Relaxed structures: MoSe2 on PtSSe

In the stack, the two sheets are strained by up to about 3% to share a cell.

The stack (Mo9Pt7S7Se25), relaxed in r2SCAN+rVV10:
48
Lattice="9.7342 0 0 -4.8671 8.43 0 0 0 23.4016" pbc="T T F"
S 4.172 0.803 7.036
S 0.694 2.007 7.038
S 6.952 3.212 7.035
S 3.476 4.415 7.035
S -0.001 5.62 7.038
S -3.477 6.825 7.036
S 2.781 8.028 7.037
Pt -0.001 0 8.23
Pt 6.258 1.205 8.227
Pt 2.781 2.408 8.227
Pt -0.696 3.612 8.228
Pt 5.561 4.817 8.226
Pt 2.086 6.02 8.227
Pt -1.392 7.226 8.227
Se 2.087 0.405 9.539
Se 8.343 1.605 9.541
Se 4.868 2.812 9.541
Se 1.388 4.01 9.537
Se -2.093 5.22 9.536
Se 4.172 6.419 9.54
Se 0.699 7.627 9.532
Se 0.312 2.044 13.055
Se 3.553 2.043 13.056
Se 6.797 2.044 13.056
Se -1.307 4.851 13.064
Se 1.936 4.859 13.062
Se 5.179 4.852 13.054
Se -2.934 7.658 13.06
Se 0.307 7.664 13.07
Se 3.553 7.666 13.058
Mo 0.31 0.17 14.74
Mo 3.552 0.17 14.744
Mo 6.799 0.171 14.743
Mo -1.312 2.978 14.741
Mo 1.932 2.981 14.741
Mo 5.176 2.98 14.74
Mo -2.934 5.788 14.742
Mo 0.311 5.79 14.746
Mo 3.557 5.792 14.742
Se 0.311 2.043 16.424
Se 3.555 2.044 16.424
Se 6.8 2.044 16.424
Se -1.312 4.852 16.425
Se 1.934 4.854 16.425
Se 5.178 4.853 16.424
Se -2.935 7.663 16.425
Se 0.31 7.664 16.426
Se 3.556 7.664 16.424
